Relaxed structures: amorphous SiO2/HfO2 with an oxide layer of 75% C and 25% Cs

Each slab has the added oxide between SiO2 below and HfO2 above. Learned potentials melted, quenched and relaxed it. DFT then relaxed only its middle, for up to 12 steps.

A slab (C6Cs2Hf24O109Si24), relaxed in r2SCAN:
165
Lattice="10.5 0 0 0 10.5 0 0 0 30" pbc="T T F"
O 3.835 1.949 5.07
O 5.42 7.312 5.069
O 7.179 9.641 5.23
O 4.566 9.791 5.152
O 4.214 4.76 5.317
O 2.009 0.063 5.503
O 2.869 7.014 5.608
O 0.617 8.298 5.561
Si 5.799 8.831 5.635
O 9.753 10.49 5.562
Si 3.579 0.453 5.713
O 0.619 5.64 5.696
Si 4.319 6.324 5.812
O 7.817 1.751 5.919
Si 3.627 3.347 5.916
Si 8.202 0.136 6.042
O 2.006 3.444 6.094
Si 0.658 9.84 6.058
O 9.778 3.491 6.204
Si 1.352 7.005 6.156
Si 0.667 4.243 6.526
Si 8.435 2.931 6.904
O 5.976 8.555 7.228
O 3.978 0.544 7.291
O 4.425 3.103 7.312
O 7.401 4.099 7.427
O 4.625 6.351 7.415
O 8.092 10.269 7.637
O 0.725 9.852 7.667
O 1.272 7.04 7.79
O 0.771 4.534 8.125
Si 4.677 1.736 8.15
Si 5.634 7.336 8.241
O 8.822 2.155 8.271
O 6.238 1.427 8.474
Si 7.788 0.97 8.685
O 6.863 6.361 8.691
Si 7.106 4.772 8.895
Si 1.262 5.86 8.916
Si 1.092 10.005 9.206
O 1.195 1.105 9.51
O 3.859 1.79 9.522
O 4.936 8.097 9.501
O 2.737 5.766 9.625
O 2.46 9.206 9.575
O 5.867 4.02 9.666
O 8.306 4.755 9.982
O 10.35 9.459 10.088
O 8.136 0.5 10.187
O 0.263 5.938 10.186
Si 3.785 8.789 10.419
O 0.825 3.399 10.897
Si 1.033 1.812 10.964
Si 3.938 1.316 11.052
O 4.296 10.198 11.134
Si 9.35 10.314 11.052
Si 3.124 5.963 11.204
Si 5.526 3.912 11.269
Si 0.488 4.912 11.446
O 3.397 7.571 11.47
O 4.404 5.048 11.578
Si 8.183 5.17 11.568
O 10.286 1.028 11.692
O 2.468 1.527 11.732
O 5.011 2.398 11.693
O 7.99 6.743 11.878
O 6.881 4.304 12.091
O 1.891 5.418 12.137
O 8.69 9.328 12.125
O 9.593 4.701 12.253
Si 8.955 7.811 12.728
O 10.431 7.362 12.849
O 5.614 0.035 13.922
O 1.505 0.192 14.215
C 4.817 0.815 14.236
O 8.134 7.801 14.228
C 1.197 1.308 14.252
O 0.873 2.422 14.329
O 4.028 1.606 14.568
Cs 2.021 7.694 14.555
C 8.646 8.352 15.321
O 9.586 9.158 15.298
O 6.544 2.994 15.882
O 8.801 1.235 16.025
O 8.086 7.93 16.431
C 9.763 0.854 16.531
C 6.141 2.077 16.454
O 4.112 4.261 16.543
C 2.966 4.431 16.61
O 1.815 4.606 16.632
Cs 9.08 4.629 16.594
O 5.705 1.116 16.958
O 0.277 0.612 17.075
O 5.185 7.969 17.355
O 1.837 7.849 17.645
O 6.563 5.724 18.135
Hf 6.988 7.679 18.135
Hf 3.646 7.977 18.484
O 9.112 6.727 18.734
Hf 0.26 7.947 18.941
O 6.722 9.76 18.941
O 9.542 2.389 19.035
O 6.773 2.712 19.013
O 3.917 5.978 19.026
O 9.379 9.656 19.045
O 3.985 10.025 18.979
O 4.291 2.729 19.062
Hf 5.596 4.464 19.312
Hf 5.659 0.945 19.398
Hf 0.086 0.782 19.527
O 1.291 9.507 19.738
O 1.117 6.773 20.17
O 7.1 7.665 20.252
O 1.822 1.289 20.426
O 1.865 4.223 20.378
Hf 8.258 2.79 20.539
O 7.111 4.643 20.603
Hf 8.564 6.162 20.64
Hf 8.043 9.55 20.582
Hf 3.105 2.805 20.662
Hf 2.776 5.936 20.704
O 3.631 8.014 20.695
Hf 2.952 9.978 20.687
O 7.083 0.941 20.825
O 4.391 0.964 21.127
O 9.527 4.413 21.147
O 4.412 4.459 21.144
O 9.57 0.87 21.167
O 9.487 8.001 21.157
O 3.14 2.71 22.782
O 8.394 2.694 22.783
O 3.143 6.2 22.782
O 8.398 6.197 22.784
O 3.142 9.698 22.774
O 8.391 9.703 22.777
O 0.419 2.704 22.981
O 5.668 2.704 22.976
O 0.421 6.201 22.977
O 5.673 6.198 22.971
O 0.419 9.703 22.97
O 5.665 9.699 22.981
Hf 4.556 0.952 23.263
Hf 9.803 0.952 23.263
Hf 4.552 4.452 23.266
Hf 9.806 4.452 23.269
Hf 4.555 7.947 23.263
Hf 9.806 7.952 23.261
Hf 1.889 2.703 24.367
Hf 7.14 2.699 24.365
Hf 1.891 6.202 24.367
Hf 7.139 6.198 24.364
Hf 1.889 9.701 24.358
Hf 7.142 9.699 24.362
O 8.433 0.947 24.737
O 3.182 0.953 24.73
O 8.432 4.447 24.739
O 3.183 4.455 24.741
O 3.183 7.952 24.734
O 8.433 7.954 24.731
O 0.742 0.95 24.789
O 5.993 0.952 24.79
O 0.742 4.455 24.798
O 5.991 4.452 24.793
O 5.993 7.945 24.79
O 0.742 7.956 24.788

A slab (C6Cs2Hf24O109Si24), relaxed in r2SCAN:
165
Lattice="10.5 0 0 0 10.5 0 0 0 30" pbc="T T F"
O 3.696 0.195 5.082
O 1.957 2.213 5.12
O 0.95 10.071 5.169
O 6.264 9.827 5.282
Si 2.177 0.62 5.542
O 9.173 5.46 5.546
O 7.103 7.134 5.456
O 8.821 9.131 5.465
O 6.562 4.452 5.55
O 1.336 4.87 5.636
O 0.394 7.495 5.797
Si 5.102 0.3 5.939
O 3.919 3.954 5.895
Si 7.304 8.705 5.91
Si 2.313 3.588 5.986
Si 7.601 5.665 5.993
Si 10.387 9.056 5.953
O 5.554 1.892 6.059
Si 0.138 5.901 6.147
Si 5.445 3.518 6.353
O 2.238 0.575 7.151
O 4.855 10.169 7.423
O 2.057 3.175 7.534
O 6.982 8.707 7.524
O 10.259 9.547 7.496
O 7.612 5.646 7.615
O 0.058 5.784 7.761
O 5.776 3.847 7.943
Si 1.889 1.726 8.218
O 4.657 7.613 8.328
Si 5.565 8.991 8.289
O 0.335 1.472 8.615
O 2.127 6.693 8.594
Si 6.919 4.729 8.747
Si 10.296 10.442 8.824
O 8.256 3.938 9.232
Si 0.727 6.039 9.206
Si 3.587 6.788 9.246
O 2.99 1.493 9.361
O 8.868 0.213 9.526
O 3.788 5.179 9.47
O 5.909 9.538 9.767
O 0.865 9.859 9.901
O 0.264 4.633 9.979
O 6.142 4.827 10.217
O 0.594 7.105 10.429
O 8.19 7.126 10.396
Si 9.295 4.051 10.46
Si 4.614 4.485 10.668
O 3.65 7.463 10.739
Si 3.455 1.502 10.89
Si 8.806 0.998 10.955
O 9.331 2.521 11.007
O 4.141 2.975 11.053
Si 6.037 10.249 11.204
O 4.603 0.491 11.413
O 7.245 0.849 11.379
Si 0.923 10.319 11.456
O 2.085 0.983 11.691
O 8.751 4.894 11.749
Si 8.467 6.539 11.8
O 9.938 0.3 11.917
Si 0.755 7.423 12.003
O 4.29 5.267 12.054
Si 3.601 6.725 12.196
O 1.236 8.974 12.295
O 6.317 9.2 12.388
O 2.042 6.614 12.645
O 9.82 7.093 12.672
O 7.194 6.725 12.902
O 4.552 7.513 13.248
Si 6.146 7.884 13.287
Cs 6.896 3.508 14.046
Cs 2.76 0.492 14.612
O 9.19 9.396 14.711
O 6.447 8.122 14.908
O 4.162 3.032 14.991
O 5.34 10.029 15.311
O 0.975 5.502 15.67
C 9.268 8.788 15.679
C 5.762 8.945 15.705
O 3.877 6.172 15.824
C 10.394 5.18 15.974
C 4.145 3.018 16.223
O 9.3 4.841 16.242
C 3.226 7.017 16.238
O 0.602 0.352 16.459
O 2.537 7.88 16.645
O 9.344 8.133 16.645
O 2.99 2.949 16.86
O 5.285 3.035 16.889
O 5.619 8.466 16.903
O 9.774 2.004 17.151
C 0.257 1.195 17.256
O 0.945 1.341 18.458
O 7.568 4.14 18.621
O 0.563 3.913 18.746
O 0.557 6.74 18.742
O 7.653 6.842 18.714
O 7.709 9.341 18.698
O 7.489 1.644 18.755
O 4.115 1.666 18.823
O 4.093 4.294 18.752
O 4.074 7.192 18.797
Hf 6.046 8.073 18.837
O 0.535 9.252 18.763
Hf 2.462 3.027 18.9
Hf 5.799 2.999 18.901
Hf 9.176 2.965 18.945
Hf 2.161 7.989 19.016
Hf 9.339 8.159 19.118
O 5.645 9.678 20.023
O 2.56 9.641 20.115
Hf 0.63 0.228 20.218
Hf 7.555 0.276 20.174
Hf 7.569 5.495 20.238
Hf 4.123 5.618 20.242
Hf 4.109 0.449 20.33
Hf 0.561 5.377 20.256
O 9.448 1.652 20.525
O 2.367 4.439 20.473
O 5.838 4.414 20.472
O 9.282 4.372 20.498
O 9.352 9.652 20.544
O 2.26 1.682 20.669
O 5.858 1.67 20.735
O 2.281 6.95 20.706
O 9.339 6.917 20.718
O 5.898 6.958 20.653
O 0.592 0.535 22.364
O 4.088 0.535 22.363
O 7.593 0.536 22.363
O 0.593 5.785 22.362
O 4.096 5.786 22.363
O 7.597 5.786 22.359
O 0.596 3.063 22.561
O 4.097 3.063 22.563
O 7.599 3.064 22.56
O 0.596 8.313 22.557
O 4.096 8.315 22.557
O 7.594 8.313 22.555
Hf 2.345 1.951 22.849
Hf 5.848 1.953 22.847
Hf 9.346 1.951 22.849
Hf 2.346 7.202 22.844
Hf 5.845 7.202 22.843
Hf 9.345 7.201 22.842
Hf 0.596 4.537 23.949
Hf 4.097 4.537 23.949
Hf 7.599 4.541 23.947
Hf 0.594 9.788 23.947
Hf 4.094 9.789 23.948
Hf 7.594 9.786 23.946
O 2.343 0.583 24.321
O 5.842 0.584 24.319
O 9.344 0.584 24.324
O 2.347 5.833 24.318
O 5.848 5.834 24.317
O 9.345 5.837 24.32
O 2.345 3.391 24.377
O 5.849 3.393 24.374
O 9.347 3.394 24.374
O 2.345 8.642 24.369
O 5.845 8.642 24.37
O 9.343 8.643 24.366

A slab (C6Cs2Hf24O109Si24), relaxed in r2SCAN:
165
Lattice="10.5 0 0 0 10.5 0 0 0 30" pbc="T T F"
O 8.274 3.358 5.048
O 6.327 1.685 5.129
O 5.627 4.313 5.363
O 10.084 5.055 5.457
O 4.597 10.316 5.489
O 1.891 0.118 5.588
Si 6.782 3.162 5.62
O 0.167 2.249 5.762
Si 9.652 3.538 5.904
O 1.067 7.062 5.91
O 9.02 7.674 5.929
O 9.786 10.264 5.889
O 7.184 9.766 5.991
Si 5.993 0.391 6.057
O 3.271 8.268 6.129
O 3.303 5.57 6.204
Si 3.222 9.884 6.209
Si 0.534 0.724 6.292
Si 10.114 6.482 6.267
Si 8.67 9.215 6.42
Si 4.653 4.762 6.629
Si 2.508 6.942 6.621
O 6.888 3.154 7.248
O 4.352 3.371 7.465
O 9.363 3.619 7.487
O 5.704 0.952 7.581
O 5.41 5.811 7.595
O 3.261 10.345 7.761
O 0.81 0.624 7.921
O 9.987 6.098 7.859
O 8.748 9.251 8.041
Si 5.638 2.513 8.054
O 2.224 7.022 8.214
Si 9.175 4.836 8.526
O 6.569 7.898 8.539
Si 2.168 0.381 8.811
O 7.698 5.417 8.79
Si 6.348 6.304 8.795
Si 7.627 8.974 9.19
O 3.038 1.498 9.567
O 5.449 2.643 9.646
Si 2.23 6.485 9.701
O 2.589 4.873 9.759
O 6.624 10.122 9.761
O 1.823 9.763 9.925
O 9.813 4.521 9.978
O 5.673 6.131 10.273
O 0.813 6.651 10.472
O 3.364 7.319 10.489
O 8.572 8.66 10.482
Si 4.27 1.934 10.553
Si 0.036 5.386 11.163
Si 2.677 4.272 11.302
Si 4.48 6.496 11.335
Si 6.464 10.485 11.35
O 5.157 0.932 11.452
O 3.363 2.839 11.524
Si 1.526 10.024 11.486
O 10.477 10.403 11.503
Si 9.058 9.652 11.71
O 7.996 0.404 11.801
O 1.153 4.396 11.857
O 3.76 5.213 12.003
O 9.508 5.973 12.238
O 6.241 9.269 12.345
O 2.547 10.092 12.597
O 4.858 7.248 12.666
O 9.359 8.621 12.902
O 7.347 6.993 13.204
Si 8.959 7.102 13.292
Si 6.083 8.015 13.339
O 4.279 2.984 14.268
C 3.217 2.578 14.503
O 0.998 7.323 14.518
O 2.13 2.192 14.65
O 10.12 0.369 14.775
O 9.367 6.65 14.791
O 5.693 8.3 14.865
Cs 7.643 4.255 15.2
C 0.082 7.135 15.33
O 7.757 9.101 15.317
C 10.133 1.233 15.543
O 2.558 4.9 15.626
C 6.888 8.335 15.694
Cs 2.533 9.673 15.778
C 2.955 5.903 16.043
O 10.162 2.144 16.272
O 3.419 6.913 16.411
O 6.28 1.977 16.455
O 0.055 7.307 16.562
O 6.836 7.492 16.618
O 4.033 1.653 16.664
C 5.261 1.42 16.966
O 5.49 0.632 17.983
O 1.558 0.856 18.335
O 8.706 0.858 18.419
O 1.611 3.349 18.449
O 8.662 3.344 18.439
O 8.643 6.095 18.412
O 5.11 6.034 18.456
O 1.712 6.088 18.457
O 1.741 8.585 18.467
O 5.072 8.551 18.511
O 8.666 8.573 18.527
O 5.129 3.152 18.622
Hf 3.236 2.146 18.714
Hf 6.918 7.27 18.744
Hf 10.394 7.276 18.723
Hf 10.385 2.029 18.845
Hf 7.036 2.082 18.771
Hf 3.421 7.237 18.905
Hf 1.656 9.94 19.928
O 3.5 0.582 19.952
Hf 1.638 4.729 19.988
Hf 5.16 4.673 19.983
Hf 8.649 4.738 19.958
Hf 5.176 9.877 19.984
Hf 8.662 9.941 19.951
O 6.847 0.595 20.134
O 6.896 5.825 20.213
O 10.397 5.855 20.203
O 10.419 0.594 20.258
O 3.411 5.824 20.334
O 3.319 3.3 20.412
O 6.962 3.309 20.414
O 10.397 3.317 20.422
O 6.886 8.554 20.405
O 10.447 8.571 20.379
O 3.397 8.578 20.468
O 1.651 4.462 22.102
O 5.153 4.466 22.103
O 8.644 4.466 22.104
O 1.651 9.711 22.097
O 5.152 9.714 22.098
O 8.643 9.715 22.098
O 1.654 1.935 22.292
O 5.156 1.938 22.298
O 8.654 1.939 22.296
O 1.654 7.185 22.294
O 5.154 7.187 22.298
O 8.652 7.188 22.296
Hf 3.404 3.051 22.584
Hf 6.904 3.056 22.587
Hf 10.404 3.051 22.584
Hf 3.405 8.3 22.581
Hf 6.903 8.305 22.584
Hf 10.404 8.299 22.58
Hf 1.654 0.463 23.68
Hf 5.155 0.465 23.684
Hf 8.653 0.466 23.682
Hf 1.654 5.714 23.684
Hf 5.155 5.715 23.688
Hf 8.652 5.716 23.687
O 10.401 9.67 24.05
O 3.403 1.61 24.11
O 6.905 1.613 24.11
O 10.405 1.611 24.109
O 3.404 4.42 24.057
O 6.901 4.422 24.065
O 10.402 4.42 24.055
O 3.403 6.862 24.111
O 6.905 6.864 24.112
O 10.405 6.862 24.11
O 3.403 9.669 24.052
O 6.902 9.671 24.06

A slab (C6Cs2Hf24O109Si24), relaxed in r2SCAN:
165
Lattice="10.5 0 0 0 10.5 0 0 0 31" pbc="T T F"
O 10.432 10.447 5.336
O 2.629 0.649 5.437
O 0.204 5.222 5.434
O 7.85 9.579 5.459
O 0.784 2.546 5.615
O 2.8 4.302 5.554
O 8.093 5.905 5.625
O 5.471 4.987 5.666
O 6.049 7.687 5.819
O 9.876 7.841 5.788
O 5.212 10.276 5.833
Si 1.084 0.961 5.918
Si 1.238 4.073 6.015
Si 9.383 9.387 6.029
O 4.524 2.376 6.149
Si 6.55 6.152 6.132
Si 9.622 6.257 6.135
Si 4.257 4.004 6.249
Si 6.425 9.243 6.217
Si 4.026 0.804 6.306
O 1.032 0.646 7.505
O 1.184 4.244 7.627
O 9.28 9.691 7.635
O 6.723 6.075 7.727
O 3.598 0.367 7.839
O 4.113 4.438 7.806
O 9.85 6.064 7.753
O 6.734 9.429 7.819
Si 2.177 0.593 8.628
Si 0.467 5.274 8.647
Si 8.024 10.09 8.583
O 7.815 1.216 8.673
O 5.628 2.714 8.953
O 2.208 2.078 9.231
Si 4.721 4.027 9.233
Si 6.385 6.415 9.231
O 1.539 6.291 9.344
O 5.338 7.634 9.47
Si 6.919 2.097 9.7
O 1.79 10.089 9.849
O 10.367 4.392 9.874
O 5.669 5.132 9.884
O 7.716 6.642 10.117
O 8.246 9.532 10.087
O 7.752 3.28 10.449
O 3.575 3.89 10.363
Si 2.703 2.575 10.668
O 6.363 1.107 10.842
Si 1.876 6.636 10.907
Si 4.768 7.792 10.988
O 3.458 6.854 11.173
O 4.471 9.356 11.215
O 3.669 1.484 11.317
O 1.17 8.014 11.317
Si 1.287 9.611 11.344
Si 0.37 4.14 11.407
O 1.421 2.914 11.574
Si 8.729 9.474 11.647
Si 7.476 6.772 11.726
O 10.261 10.044 11.724
O 1.193 5.482 11.834
Si 7.986 3.713 12.008
O 5.955 7.308 11.999
Si 3.932 0.1 12.096
O 8.538 7.93 12.187
O 9.588 3.721 12.293
Si 6.638 1.041 12.433
O 7.565 5.263 12.364
O 2.387 10.124 12.456
O 7.816 10.434 12.602
O 7.185 2.546 12.87
O 5.201 0.538 13.079
O 2.625 1.816 14.575
C 3.472 2.524 14.947
O 4.347 3.217 15.279
O 3.724 8.778 15.876
O 0.707 6.686 15.979
C 1.698 6.178 16.301
O 6.193 0.363 16.529
O 2.699 5.647 16.578
Cs 0.866 10.378 16.592
Cs 6.111 5.605 16.71
C 5.157 0.58 16.945
C 3.705 8.423 17.045
O 1.596 2.807 17.217
O 4.109 0.838 17.333
O 4.8 8.038 17.702
O 8.602 1.657 17.815
O 2.649 8.353 17.797
O 7.911 3.81 17.992
C 1.202 3.433 18.193
C 7.847 2.567 18.277
O 0.326 4.345 18.256
O 7.045 2.155 19.247
O 1.947 0.038 19.411
O 1.86 3.148 19.433
O 4.916 6.017 19.511
O 7.668 6.496 19.527
O 10.15 6.613 19.511
O 9.971 9.779 19.518
O 4.553 2.893 19.636
Hf 9.082 4.828 19.6
Hf 3.784 7.81 19.555
O 2.41 6.235 19.685
O 4.473 9.842 19.678
O 7.469 9.749 19.763
Hf 8.808 0.911 19.948
Hf 3.55 1.082 19.922
O 9.617 2.802 19.939
Hf 3.608 4.594 20.122
Hf 8.845 8.123 20.088
O 7.492 4.387 20.914
Hf 0.993 9.897 21.007
Hf 6.337 6.199 21.129
Hf 0.975 6.482 21.098
O 5.152 7.914 21.125
Hf 5.998 9.747 21.094
Hf 0.701 2.876 21.207
Hf 6.129 2.858 21.168
O 10.307 4.755 21.268
O 2.375 8.225 21.331
O 5.065 1.079 21.358
O 10.278 0.991 21.45
O 10.312 8.176 21.506
O 2.349 1.239 21.591
O 7.604 1.286 21.591
O 2.285 4.47 21.636
O 4.994 4.554 21.62
O 7.671 7.962 21.711
O 6.412 9.856 23.104
O 1.242 6.412 23.203
O 6.419 6.413 23.228
O 1.125 2.792 23.266
O 1.213 9.823 23.273
O 3.698 9.864 23.323
O 6.51 2.898 23.38
O 3.776 6.402 23.382
O 3.715 2.746 23.468
Hf 7.702 1.058 23.616
Hf 2.875 4.609 23.61
Hf 2.669 8.064 23.629
Hf 2.587 1.06 23.693
O 8.97 6.102 23.672
Hf 7.911 7.929 23.799
O 8.946 9.954 23.843
O 9.021 2.47 24.268
Hf 5.185 9.837 24.737
Hf 7.823 4.407 24.758
Hf 0.049 6.288 24.856
Hf 5.305 6.537 24.891
Hf 0.107 9.629 24.894
Hf 5.237 2.65 24.99
Hf 0.282 2.95 24.989
O 1.546 4.613 25.136
O 4.462 4.614 25.061
O 6.481 0.873 25.186
O 1.355 8.04 25.198
O 4.042 8.155 25.227
O 6.534 8.366 25.174
O 0.954 1.025 25.342
O 3.931 0.997 25.299
O 9.415 7.98 25.317
O 9.633 4.56 25.698
O 6.993 5.893 25.678
O 6.763 3.341 25.998

A slab (C6Cs2Hf24O109Si24), relaxed in r2SCAN:
165
Lattice="10.5 0 0 0 10.5 0 0 0 30" pbc="T T F"
O 8.019 7.15 5.047
O 6.321 9.27 5.152
O 5.318 6.712 5.298
O 4.869 4.063 5.439
O 8.17 0.663 5.502
Si 6.573 7.713 5.625
O 5.598 1.404 5.674
O 0.346 6.641 5.694
Si 6.651 0.181 5.939
O 3.066 2.214 5.852
O 2.818 5.676 5.945
Si 4.449 5.534 6.039
O 0.367 1.914 6.09
Si 9.285 6.987 6.085
Si 4.62 2.615 6.172
O 8.524 3.012 6.271
Si 9.27 1.555 6.367
O 1.88 10.378 6.417
Si 1.857 1.486 6.649
Si 1.638 6.504 6.696
O 9.398 8.479 6.738
O 8.886 5.684 6.968
O 2.342 7.92 7.016
O 6.735 7.722 7.245
Si 8.494 4.187 7.384
O 6.513 10.289 7.537
O 4.791 5.529 7.635
O 9.37 0.597 7.69
Si 1.972 9.331 7.651
O 4.869 2.918 7.773
Si 9.541 9.507 7.994
O 7.057 4.287 8.084
O 2.27 1.735 8.237
O 1.124 5.967 8.162
O 9.59 3.572 8.412
Si 5.484 4.293 8.429
Si 6.81 8.898 8.354
O 0.569 9.319 8.487
O 3.149 9.835 8.643
O 8.326 9.044 8.974
Si 2.969 0.789 9.331
O 5.781 8.536 9.523
Si 0.987 6.101 9.775
O 4.39 1.2 9.968
Si 9.504 3.912 10.031
O 5.44 4.219 10.036
O 10.036 5.46 10.181
O 1.146 7.615 10.393
O 1.895 0.708 10.528
O 2.172 5.263 10.522
O 8.015 3.635 10.597
O 0.007 3.028 10.967
O 3.598 8.431 11.05
Si 5.228 8.524 11.047
Si 6.496 3.715 11.194
Si 4.987 0.981 11.469
O 9.066 0.127 11.559
Si 2.121 8.105 11.619
O 5.674 10.008 11.624
O 6.01 2.218 11.713
O 5.76 7.241 11.836
Si 2.131 0.506 12.098
Si 2.513 5.343 12.126
O 6.548 4.792 12.382
O 4.06 5.184 12.412
O 1.693 9.464 12.439
O 3.671 0.909 12.466
Si 0.556 2.993 12.481
O 2.077 6.841 12.649
C 8.635 10.359 12.605
O 1.605 4.173 12.809
O 1.161 1.548 12.863
Si 5.462 5.955 12.879
O 9.736 3.25 13.479
O 8.222 10.095 13.66
O 5.561 6.379 14.363
C 9.502 2.663 14.644
Cs 8.407 6.424 14.948
O 10.143 1.792 15.148
O 4.806 2.884 15.076
O 8.361 3.183 15.16
O 2.869 5.306 15.532
C 3.937 2.678 15.806
O 5.901 9.263 15.793
Cs 1.449 9.921 15.79
C 3.092 6.33 16.012
O 3.034 2.434 16.522
C 8.243 3.137 16.543
O 3.274 7.372 16.515
C 6.197 8.473 16.543
O 0.135 7.333 16.599
O 9.649 8.443 16.654
O 7.077 2.987 16.934
O 9.292 3.346 17.189
Hf 10.046 7.779 18.524
O 1.299 1.107 18.605
O 4.747 1.114 18.626
O 4.707 3.598 18.609
O 8.247 6.438 18.569
O 1.437 8.901 18.551
O 8.105 8.994 18.613
O 1.335 3.597 18.658
O 1.375 6.396 18.71
O 4.793 6.394 18.694
O 4.757 8.882 18.652
O 8.283 1.39 18.75
Hf 6.374 2.338 18.906
Hf 10.176 2.344 18.929
Hf 3.02 2.482 19.039
Hf 6.508 7.776 19.01
Hf 3.043 7.677 19.053
O 6.755 3.971 20.009
O 9.824 3.938 20.08
Hf 4.81 5.033 20.124
Hf 1.25 5.068 20.14
Hf 1.284 10.228 20.14
Hf 8.278 10.313 20.136
Hf 8.335 5.307 20.219
O 10.026 9.207 20.185
Hf 4.754 10.27 20.185
O 3.044 3.928 20.45
O 3.031 9.13 20.499
O 6.504 9.179 20.492
O 3.032 1.19 20.615
O 6.463 1.216 20.609
O 10.1 1.209 20.62
O 10.047 6.445 20.62
O 6.544 6.465 20.641
O 3.065 6.416 20.652
O 1.282 0.041 22.297
O 4.792 0.042 22.298
O 8.286 0.043 22.297
O 1.287 5.29 22.302
O 4.782 5.291 22.305
O 8.291 5.293 22.305
O 1.291 2.569 22.485
O 4.785 2.57 22.491
O 8.288 2.569 22.491
O 1.288 7.815 22.495
O 4.787 7.817 22.493
O 8.285 7.818 22.493
Hf 10.038 1.45 22.778
Hf 3.037 1.451 22.776
Hf 6.536 1.452 22.779
Hf 3.037 6.698 22.788
Hf 6.536 6.701 22.785
Hf 10.036 6.699 22.787
Hf 1.289 4.034 23.883
Hf 4.786 4.034 23.886
Hf 8.29 4.034 23.884
Hf 1.287 9.285 23.882
Hf 4.788 9.286 23.881
Hf 8.287 9.289 23.882
O 3.034 0.075 24.244
O 6.539 0.081 24.253
O 10.036 0.079 24.253
O 3.037 2.881 24.311
O 6.536 2.888 24.307
O 10.04 2.885 24.304
O 3.032 5.325 24.261
O 6.537 5.328 24.256
O 10.041 5.327 24.262
O 3.039 8.135 24.313
O 6.535 8.138 24.311
O 10.035 8.137 24.31

A slab (C6Cs2Hf24O109Si24), relaxed in r2SCAN:
165
Lattice="10.5 0 0 0 10.5 0 0 0 31" pbc="T T F"
O 5.676 0.878 5.433
O 5.989 3.707 5.565
O 4.788 8.552 5.649
O 7.83 5.786 5.84
O 5.156 6.067 6.195
Si 5.959 2.256 6.315
Si 6.423 5.077 6.341
O -0.001 6.681 6.287
O 2.629 6.923 6.327
Si 5.198 10.013 6.252
Si 4.192 7.309 6.555
O 2.158 2.069 6.709
O 1.403 4.589 6.704
Si 8.938 6.659 6.695
O 8.448 8.192 6.688
O 8.978 0.225 6.923
O 7.445 2.252 6.938
O 3.774 10.405 6.921
Si 1.363 6.176 7.027
O 10.113 2.678 7.231
O 6.44 9.789 7.273
O 4.737 2.256 7.415
Si 1.163 3.161 7.391
Si 3.377 1.341 7.505
Si 8.837 1.728 7.535
Si 8.029 9.513 7.481
O 6.666 4.734 7.935
O 8.926 6.031 8.206
O 4.245 7.67 8.152
O 1.363 6.406 8.655
O 6.693 7.176 8.776
O 1.645 3.34 8.946
Si 7.486 5.762 8.889
O 2.813 1.052 9.002
O 8.643 1.626 9.143
O 8.263 9.516 9.091
Si 5.213 7.354 9.393
Si 1.379 4.947 9.624
Si 8.385 0.313 10.082
O 5.367 8.806 10.097
O 7.453 5.099 10.356
O 4.778 6.224 10.426
O 10.464 4.869 10.468
Si 2.921 0.788 10.576
O 2.507 5.174 10.723
O 6.951 0.385 10.847
O 1.723 10.258 10.953
O 9.603 0.307 11.179
O 2.468 2.224 11.183
Si 5.686 9.906 11.184
O 4.35 0.349 11.262
Si 3.465 6.301 11.471
O 8.568 7.937 11.475
O 2.962 7.717 11.817
Si 7.164 4.919 11.934
Si 0.498 10.49 11.959
Si 10.21 4.857 12.075
O 5.945 3.887 12.367
O 8.659 4.449 12.477
O 6.231 9.049 12.527
Si 1.864 2.589 12.621
O 6.755 6.361 12.603
Si 7.337 7.868 12.604
O 0.779 3.805 12.728
O 10.431 6.381 12.693
Si 9.71 7.83 12.664
O 3.906 5.464 12.84
O 0.188 9.113 12.811
O 0.985 1.202 13.009
Si 4.527 4.06 13.226
O 3.286 2.975 13.392
O 8.489 7.979 13.831
O 5.175 4.023 14.769
C 3.412 7.668 14.845
O 8.576 2.411 14.919
O 4.572 7.59 14.933
O 2.257 7.792 14.857
C 8.222 3.408 15.38
O 0.346 4.698 15.418
Cs 10.145 10.019 15.811
C 4.528 4.136 15.902
O 7.887 4.425 15.858
C 0.269 5.699 16.005
O 3.416 4.701 16.056
O 6.863 9.748 16.45
O 0.167 6.698 16.61
C 5.756 10.081 16.567
O 4.648 10.412 16.674
O 5.123 3.625 16.938
O 2.101 2.747 17.145
O 2.002 0.532 17.306
C 1.445 1.702 17.418
Cs 6.484 6.419 17.668
O 0.226 1.774 17.837
Hf 3.424 3.926 18.296
O 3.413 5.89 18.492
Hf 3.216 0.083 18.95
O 4.175 1.867 18.906
O 4.405 8.94 19.212
O 1.848 8.972 19.566
O 8.8 2.953 19.724
O 1.602 3.68 19.667
O 4.945 4.048 19.746
O 8.692 8.767 19.665
Hf 0.113 2.183 19.925
O 1.067 6.469 19.887
Hf 3.062 7.256 19.87
O 8.22 5.808 19.974
O 1.75 0.944 20.082
Hf 9.713 7.116 20.292
Hf 5.045 2.069 20.743
O 5.088 6.962 20.66
O 6.551 0.41 20.829
O 3.969 0.344 20.965
O 10.023 0.52 21.068
Hf 8.508 4.253 21.158
Hf 5.128 9.135 21.176
Hf 8.291 9.914 21.199
Hf 1.292 4.854 21.284
Hf 1.347 9.862 21.286
Hf 4.908 5.104 21.407
O 3.045 5.784 21.432
O 10.413 3.229 21.728
O 6.628 3.461 21.693
O 10.016 5.704 21.724
O 10.307 8.503 21.738
O 3.67 3.146 21.785
O 3.173 8.508 21.756
O 6.94 8.48 21.828
O 1.553 4.441 23.399
O 5.05 4.444 23.399
O 8.544 4.445 23.4
O 1.552 9.692 23.4
O 5.051 9.695 23.401
O 8.544 9.696 23.401
O 1.556 1.916 23.591
O 5.057 1.918 23.597
O 8.556 1.92 23.597
O 1.557 7.166 23.593
O 5.057 7.169 23.597
O 8.555 7.17 23.597
Hf 3.306 3.033 23.884
Hf 6.805 3.035 23.887
Hf 10.306 3.032 23.884
Hf 3.307 8.283 23.885
Hf 6.805 8.286 23.888
Hf 10.307 8.282 23.884
Hf 1.556 0.446 24.984
Hf 5.056 0.448 24.987
Hf 8.555 0.449 24.986
Hf 1.557 5.695 24.982
Hf 5.056 5.696 24.986
Hf 8.555 5.699 24.985
O 3.304 1.595 25.411
O 6.807 1.598 25.412
O 10.309 1.594 25.41
O 3.306 4.402 25.355
O 6.801 4.405 25.359
O 10.303 4.403 25.352
O 3.306 6.844 25.411
O 6.808 6.847 25.413
O 10.309 6.844 25.41
O 3.307 9.653 25.356
O 6.801 9.656 25.361
O 10.303 9.653 25.354
